Relaxed structures from a DFT study of the reaction Et* + H* → C2H6 (ligand's removal by adsorbed hydrogen; following C2H6 → Et* + H*) on bare Rh(111)

They can include metastable forms and reference structures, such as a clean host or a free molecule. Learned potentials proposed many of the starting structures, and made any amorphous part.

A slab (C2H6Rh64, net moment 0.8 μB), relaxed in r2SCAN+rVV10 with the first 32 atoms held:
72
Lattice="10.7142 0 0 -5.3571 9.2788 0 0 0 22.5" pbc="T T F"
Rh 0 1.546 6
Rh 2.679 1.546 6
Rh 5.357 1.546 6
Rh 8.036 1.546 6
Rh -1.339 3.866 6
Rh 1.339 3.866 6
Rh 4.018 3.866 6
Rh 6.696 3.866 6
Rh -2.679 6.186 6
Rh 0 6.186 6
Rh 2.679 6.186 6
Rh 5.357 6.186 6
Rh -4.018 8.506 6
Rh -1.339 8.506 6
Rh 1.339 8.506 6
Rh 4.018 8.506 6
Rh 1.339 0.773 8.187
Rh 4.018 0.773 8.187
Rh 6.696 0.773 8.187
Rh 9.375 0.773 8.187
Rh 0 3.093 8.187
Rh 2.679 3.093 8.187
Rh 5.357 3.093 8.187
Rh 8.036 3.093 8.187
Rh -1.339 5.413 8.187
Rh 1.339 5.413 8.187
Rh 4.018 5.413 8.187
Rh 6.696 5.413 8.187
Rh -2.679 7.732 8.187
Rh 0 7.732 8.187
Rh 2.679 7.732 8.187
Rh 5.357 7.732 8.187
Rh -0.002 0.001 10.335
Rh 2.678 0.006 10.336
Rh 5.355 0.005 10.339
Rh 8.033 0.004 10.339
Rh -1.34 2.32 10.34
Rh 1.341 2.322 10.338
Rh 4.017 2.327 10.345
Rh 6.689 2.323 10.346
Rh 2.69 4.633 10.345
Rh 8.03 4.633 10.342
Rh -1.34 6.954 10.333
Rh 1.341 6.956 10.342
Rh 4.015 6.956 10.336
Rh 6.691 6.95 10.335
Rh 0.015 4.629 10.372
Rh 5.347 4.633 10.355
Rh -0.011 1.537 12.492
Rh 2.664 1.498 12.477
Rh 5.358 1.516 12.522
Rh 8.044 1.544 12.502
Rh -1.351 3.865 12.498
Rh 6.702 3.88 12.524
Rh -2.687 6.189 12.494
Rh -0.022 6.202 12.495
Rh 2.674 6.232 12.495
Rh 5.356 6.204 12.492
Rh -4.025 8.497 12.494
Rh -1.346 8.5 12.494
Rh 1.33 8.517 12.495
Rh 4.019 8.516 12.492
Rh 1.329 3.884 12.557
Rh 3.949 3.883 12.639
H 5.368 3.095 13.502
H 1.663 3.761 14.384
C 2.816 3.895 14.414
H 2.703 6.052 14.803
H 3.118 2.975 14.925
C 3.073 5.123 15.271
H 4.141 5.252 15.456
H 2.559 5.042 16.236

A slab (C2H6Rh64, net moment 0.8 μB), relaxed in r2SCAN+rVV10 with the first 32 atoms held:
72
Lattice="10.7142 0 0 -5.3571 9.2788 0 0 0 22.5" pbc="T T F"
Rh 0 1.546 6
Rh 2.679 1.546 6
Rh 5.357 1.546 6
Rh 8.036 1.546 6
Rh -1.339 3.866 6
Rh 1.339 3.866 6
Rh 4.018 3.866 6
Rh 6.696 3.866 6
Rh -2.679 6.186 6
Rh 0 6.186 6
Rh 2.679 6.186 6
Rh 5.357 6.186 6
Rh -4.018 8.506 6
Rh -1.339 8.506 6
Rh 1.339 8.506 6
Rh 4.018 8.506 6
Rh 1.339 0.773 8.187
Rh 4.018 0.773 8.187
Rh 6.696 0.773 8.187
Rh 9.375 0.773 8.187
Rh 0 3.093 8.187
Rh 2.679 3.093 8.187
Rh 5.357 3.093 8.187
Rh 8.036 3.093 8.187
Rh -1.339 5.413 8.187
Rh 1.339 5.413 8.187
Rh 4.018 5.413 8.187
Rh 6.696 5.413 8.187
Rh -2.679 7.732 8.187
Rh 0 7.732 8.187
Rh 2.679 7.732 8.187
Rh 5.357 7.732 8.187
Rh 0 0 10.339
Rh 2.68 0.003 10.342
Rh 5.357 0.009 10.348
Rh 8.028 0.002 10.345
Rh 4.03 2.314 10.346
Rh 9.37 2.314 10.341
Rh -0.003 4.633 10.333
Rh 2.677 4.636 10.336
Rh 5.356 4.636 10.334
Rh 8.03 4.631 10.336
Rh -4.019 6.96 10.335
Rh -1.34 6.969 10.344
Rh 1.335 6.963 10.337
Rh 4.015 6.962 10.338
Rh 1.352 2.309 10.366
Rh 6.688 2.313 10.356
Rh -0.011 1.544 12.497
Rh 8.044 1.559 12.522
Rh -1.347 3.866 12.495
Rh 1.323 3.879 12.495
Rh 4.015 3.915 12.482
Rh 6.687 3.879 12.497
Rh -2.689 6.17 12.493
Rh -0.002 6.173 12.491
Rh 2.673 6.191 12.496
Rh 5.357 6.191 12.495
Rh -4.035 8.494 12.49
Rh -1.354 8.455 12.502
Rh 1.351 8.469 12.516
Rh 4.027 8.501 12.501
Rh 2.668 1.57 12.553
Rh 5.289 1.556 12.643
H 6.711 0.778 13.494
C 4.13 1.432 14.401
H 2.996 1.674 14.382
H -1.416 8.523 14.65
H 4.507 2.303 14.948
C 4.285 0.15 15.198
H -0.032 9.259 15.475
H 3.671 0.173 16.105

A slab (C2H6Rh64, net moment 0.8 μB), relaxed in r2SCAN+rVV10 with the first 32 atoms held:
72
Lattice="10.7142 0 0 -5.3571 9.2788 0 0 0 22.5" pbc="T T F"
Rh 0 1.546 6
Rh 2.679 1.546 6
Rh 5.357 1.546 6
Rh 8.036 1.546 6
Rh -1.339 3.866 6
Rh 1.339 3.866 6
Rh 4.018 3.866 6
Rh 6.696 3.866 6
Rh -2.679 6.186 6
Rh 0 6.186 6
Rh 2.679 6.186 6
Rh 5.357 6.186 6
Rh -4.018 8.506 6
Rh -1.339 8.506 6
Rh 1.339 8.506 6
Rh 4.018 8.506 6
Rh 1.339 0.773 8.187
Rh 4.018 0.773 8.187
Rh 6.696 0.773 8.187
Rh 9.375 0.773 8.187
Rh 0 3.093 8.187
Rh 2.679 3.093 8.187
Rh 5.357 3.093 8.187
Rh 8.036 3.093 8.187
Rh -1.339 5.413 8.187
Rh 1.339 5.413 8.187
Rh 4.018 5.413 8.187
Rh 6.696 5.413 8.187
Rh -2.679 7.732 8.187
Rh 0 7.732 8.187
Rh 2.679 7.732 8.187
Rh 5.357 7.732 8.187
Rh -0.002 0.002 10.336
Rh 2.678 0.006 10.336
Rh 5.354 0.005 10.339
Rh 8.032 0.004 10.338
Rh 1.341 2.321 10.338
Rh 4.017 2.326 10.345
Rh 6.688 2.323 10.346
Rh 9.373 2.32 10.34
Rh 2.691 4.634 10.344
Rh 8.031 4.634 10.343
Rh -1.34 6.954 10.333
Rh 1.341 6.956 10.343
Rh 4.016 6.956 10.336
Rh 6.691 6.95 10.336
Rh 0.014 4.629 10.371
Rh 5.347 4.633 10.356
Rh -0.011 1.537 12.492
Rh 2.664 1.498 12.477
Rh 5.357 1.516 12.522
Rh 8.043 1.544 12.502
Rh -1.351 3.865 12.499
Rh 6.702 3.88 12.525
Rh -2.686 6.188 12.495
Rh -0.022 6.201 12.495
Rh 2.674 6.232 12.497
Rh 5.358 6.204 12.492
Rh -4.024 8.498 12.495
Rh -1.346 8.5 12.494
Rh 1.33 8.517 12.496
Rh 4.019 8.517 12.492
Rh 1.329 3.883 12.554
Rh 3.95 3.883 12.638
H 5.368 3.098 13.504
H 1.657 3.768 14.378
C 2.809 3.916 14.408
H 2.71 6.088 14.748
H 3.118 3.008 14.935
C 3.052 5.16 15.245
H 4.115 5.281 15.462
H 2.503 5.112 16.194

A slab (C2H6Rh64, net moment 0.8 μB), relaxed in r2SCAN+rVV10 with the first 32 atoms held:
72
Lattice="10.7142 0 0 -5.3571 9.2788 0 0 0 22.5" pbc="T T F"
Rh 0 1.546 6
Rh 2.679 1.546 6
Rh 5.357 1.546 6
Rh 8.036 1.546 6
Rh -1.339 3.866 6
Rh 1.339 3.866 6
Rh 4.018 3.866 6
Rh 6.696 3.866 6
Rh -2.679 6.186 6
Rh 0 6.186 6
Rh 2.679 6.186 6
Rh 5.357 6.186 6
Rh -4.018 8.506 6
Rh -1.339 8.506 6
Rh 1.339 8.506 6
Rh 4.018 8.506 6
Rh 1.339 0.773 8.187
Rh 4.018 0.773 8.187
Rh 6.696 0.773 8.187
Rh 9.375 0.773 8.187
Rh 0 3.093 8.187
Rh 2.679 3.093 8.187
Rh 5.357 3.093 8.187
Rh 8.036 3.093 8.187
Rh -1.339 5.413 8.187
Rh 1.339 5.413 8.187
Rh 4.018 5.413 8.187
Rh 6.696 5.413 8.187
Rh -2.679 7.732 8.187
Rh 0 7.732 8.187
Rh 2.679 7.732 8.187
Rh 5.357 7.732 8.187
Rh -0.001 0.001 10.335
Rh 2.677 0.01 10.345
Rh 5.353 0.004 10.337
Rh 8.032 0.003 10.338
Rh 1.341 2.323 10.343
Rh 4.018 2.328 10.348
Rh 6.689 2.321 10.345
Rh 9.374 2.319 10.339
Rh 2.69 4.633 10.346
Rh 8.03 4.634 10.341
Rh -1.342 6.953 10.333
Rh 1.337 6.956 10.336
Rh 4.017 6.955 10.334
Rh 6.691 6.95 10.336
Rh 0.012 4.629 10.366
Rh 5.348 4.632 10.356
Rh -0.017 1.535 12.49
Rh 2.663 1.496 12.5
Rh 5.369 1.51 12.516
Rh 8.045 1.543 12.501
Rh -1.349 3.864 12.497
Rh 6.704 3.879 12.522
Rh -2.687 6.186 12.495
Rh -0.017 6.199 12.494
Rh 2.675 6.235 12.482
Rh 5.348 6.199 12.497
Rh -4.029 8.49 12.493
Rh -1.342 8.493 12.491
Rh 1.334 8.511 12.496
Rh 4.017 8.511 12.495
Rh 1.329 3.89 12.555
Rh 3.95 3.876 12.643
H 5.371 3.099 13.494
C 2.792 3.753 14.401
H 1.656 3.991 14.384
H 2.61 1.566 14.657
H 3.166 4.627 14.947
C 2.952 2.474 15.201
H 3.993 2.308 15.477
H 2.339 2.498 16.11
